Relaxed structures: CsCl2

Films of CsCl2 were cut with (100) or (110) faces. Each has the bulk's composition, and bare surfaces. The in-plane lattice was held at the bulk's, and all atoms relaxed.

CsCl2 (I4/mmm), relaxed in r2SCAN+SOC:
{"group": "I4/mmm", "cell": {"a": 4.774, "c": 20.762}, "sites": [["Cl", "4e", 0, 0, 0.3151], ["Cl", "4e", 0, 0, 0.4477], ["Cs", "4e", 0, 0, 0.1488]]}

The (100) surface of CsCl2 (I4/mmm), 9.4 Å film, relaxed in HSE06:
24
Lattice="21.6725 0 0 0 4.8764 0 0 0 20.0606" pbc="T T F"
Cl 3.953 2.438 6.467
Cl 17.72 2.438 6.467
Cl 1.026 2.438 6.595
Cl 20.647 2.438 6.595
Cs 7.092 2.438 6.681
Cs 14.58 2.438 6.681
Cs 3.207 0 8.585
Cl 9.798 0 8.596
Cl 11.875 0 8.596
Cs 18.465 0 8.585
Cl 6.976 0 8.863
Cl 14.696 0 8.863
Cl 3.86 2.438 11.198
Cl 17.813 2.438 11.198
Cl 1.039 2.438 11.465
Cs 7.629 2.438 11.475
Cs 14.043 2.438 11.475
Cl 20.634 2.438 11.465
Cs 3.744 0 13.379
Cs 17.928 0 13.379
Cl 9.811 0 13.466
Cl 11.862 0 13.466
Cl 6.884 0 13.593
Cl 14.789 0 13.593

The (100) surface of CsCl2 (I4/mmm), 9.4 Å film, relaxed in PBEsol:
24
Lattice="20.3834 0 0 0 4.707 0 0 0 20.0606" pbc="T T F"
Cl 3.823 2.354 6.399
Cl 16.56 2.354 6.399
Cl 1.072 2.354 6.481
Cl 19.311 2.354 6.481
Cs 6.9 2.354 6.959
Cs 13.484 2.354 6.959
Cs 2.822 0 8.449
Cs 17.561 0 8.449
Cl 9.092 0 8.818
Cl 11.291 0 8.818
Cl 6.431 0 9.115
Cl 13.953 0 9.115
Cl 3.761 2.354 10.946
Cl 16.622 2.354 10.946
Cl 1.1 2.354 11.243
Cl 19.284 2.354 11.243
Cs 7.369 2.354 11.611
Cs 13.014 2.354 11.611
Cs 3.292 0 13.101
Cs 17.092 0 13.101
Cl 9.12 0 13.58
Cl 11.264 0 13.58
Cl 6.368 0 13.662
Cl 14.015 0 13.662

The (100) surface of CsCl2 (I4/mmm), 9.4 Å film, relaxed in r2SCAN:
24
Lattice="20.7274 0 0 0 4.7695 0 0 0 20.0606" pbc="T T F"
Cl 1.061 2.385 6.439
Cl 3.912 2.385 6.358
Cl 16.816 2.385 6.358
Cl 19.666 2.385 6.439
Cs 7.034 2.385 6.885
Cs 13.694 2.385 6.885
Cs 2.911 0 8.456
Cs 17.817 0 8.456
Cl 9.268 0 8.842
Cl 11.46 0 8.842
Cl 6.536 0 9.085
Cl 14.191 0 9.085
Cl 3.828 2.385 10.975
Cl 16.9 2.385 10.975
Cl 1.096 2.385 11.218
Cl 19.631 2.385 11.218
Cs 7.453 2.385 11.604
Cs 13.274 2.385 11.604
Cs 3.33 0 13.176
Cs 17.397 0 13.176
Cl 9.303 0 13.621
Cl 11.425 0 13.621
Cl 6.452 0 13.703
Cl 14.275 0 13.703

The (100) surface of CsCl2 (I4/mmm), 9.4 Å film, relaxed in r2SCAN+SOC:
24
Lattice="20.7584 0 0 0 4.7743 0 0 0 20.0606" pbc="T T F"
Cl 3.911 2.387 6.374
Cl 16.848 2.387 6.374
Cl 1.061 2.387 6.467
Cl 19.697 2.387 6.467
Cs 7.037 2.387 6.866
Cs 13.721 2.387 6.866
Cs 2.92 0 8.475
Cs 17.838 0 8.475
Cl 9.283 0 8.814
Cl 11.475 0 8.814
Cl 6.55 0 9.067
Cl 14.208 0 9.067
Cl 3.829 2.387 10.994
Cl 16.929 2.387 10.994
Cl 1.096 2.387 11.247
Cl 19.662 2.387 11.247
Cs 7.459 2.387 11.585
Cs 13.3 2.387 11.585
Cs 3.342 0 13.194
Cs 17.416 0 13.194
Cl 9.318 0 13.594
Cl 11.44 0 13.594
Cl 6.469 0 13.686
Cl 14.29 0 13.686

The (110) surface of CsCl2 (I4/mmm), 10.0 Å film, relaxed in HSE06:
18
Lattice="11.3713 0.0863 0 -2.1409 6.5556 0 0 0 19.6568" pbc="T T F"
Cl 3.715 1.213 6.409
Cs 6.921 2.26 6.428
Cs 2.309 4.381 6.428
Cl 5.515 5.428 6.409
Cl 0.981 0.321 6.477
Cl 8.249 6.321 6.477
Cs 3.242 1.059 9.828
Cl 6.594 2.153 9.828
Cl 9.32 3.044 9.828
Cl -0.09 3.598 9.828
Cl 2.637 4.488 9.828
Cs 5.988 5.583 9.828
Cl 0.981 0.321 13.18
Cl 3.715 1.213 13.247
Cs 6.921 2.26 13.229
Cs 2.309 4.381 13.229
Cl 5.515 5.428 13.247
Cl 8.249 6.321 13.18

The (110) surface of CsCl2 (I4/mmm), 10.0 Å film, relaxed in PBEsol:
18
Lattice="10.7214 0 0 -2.0665 6.3279 0 0 0 19.6568" pbc="T T F"
Cl 3.589 1.172 6.509
Cs 6.74 2.201 6.547
Cs 1.915 4.127 6.547
Cl 5.066 5.156 6.509
Cl 1.035 0.338 6.608
Cl 7.62 5.99 6.608
Cs 2.837 0.927 9.828
Cl 6.102 1.993 9.828
Cl 8.654 2.826 9.828
Cl 0.001 3.502 9.828
Cl 2.553 4.335 9.828
Cs 5.818 5.401 9.828
Cl 1.035 0.338 13.049
Cl 7.62 5.99 13.049
Cl 3.589 1.172 13.148
Cs 6.74 2.201 13.11
Cs 1.915 4.127 13.11
Cl 5.066 5.156 13.148

The (110) surface of CsCl2 (I4/mmm), 10.0 Å film, relaxed in r2SCAN:
18
Lattice="10.8986 0.0114 0 -2.094 6.4119 0 0 0 19.6568" pbc="T T F"
Cl 3.65 1.192 6.456
Cs 6.854 2.238 6.491
Cs 1.95 4.185 6.491
Cl 5.154 5.231 6.456
Cl 1.029 0.336 6.584
Cl 7.775 6.087 6.584
Cs 2.905 0.949 9.828
Cl 6.204 2.026 9.828
Cl 8.822 2.881 9.828
Cl -0.017 3.542 9.828
Cl 2.601 4.397 9.828
Cs 5.9 5.475 9.828
Cl 1.029 0.336 13.072
Cl 7.775 6.087 13.072
Cl 3.65 1.192 13.201
Cs 6.854 2.238 13.166
Cs 1.95 4.185 13.166
Cl 5.154 5.231 13.201

The (110) surface of CsCl2 (I4/mmm), 10.0 Å film, relaxed in r2SCAN+SOC:
18
Lattice="10.9144 0.013 0 -2.0961 6.4182 0 0 0 19.6568" pbc="T T F"
Cl 3.653 1.193 6.456
Cs 6.859 2.24 6.491
Cs 1.96 4.191 6.491
Cl 5.165 5.238 6.456
Cl 1.029 0.336 6.586
Cl 7.789 6.095 6.586
Cs 2.913 0.951 9.828
Cl 6.216 2.03 9.828
Cl 8.837 2.886 9.828
Cl -0.019 3.545 9.828
Cl 2.603 4.401 9.828
Cs 5.905 5.48 9.828
Cl 1.029 0.336 13.071
Cl 7.789 6.095 13.071
Cl 3.653 1.193 13.201
Cs 6.859 2.24 13.166
Cs 1.96 4.191 13.166
Cl 5.165 5.238 13.201
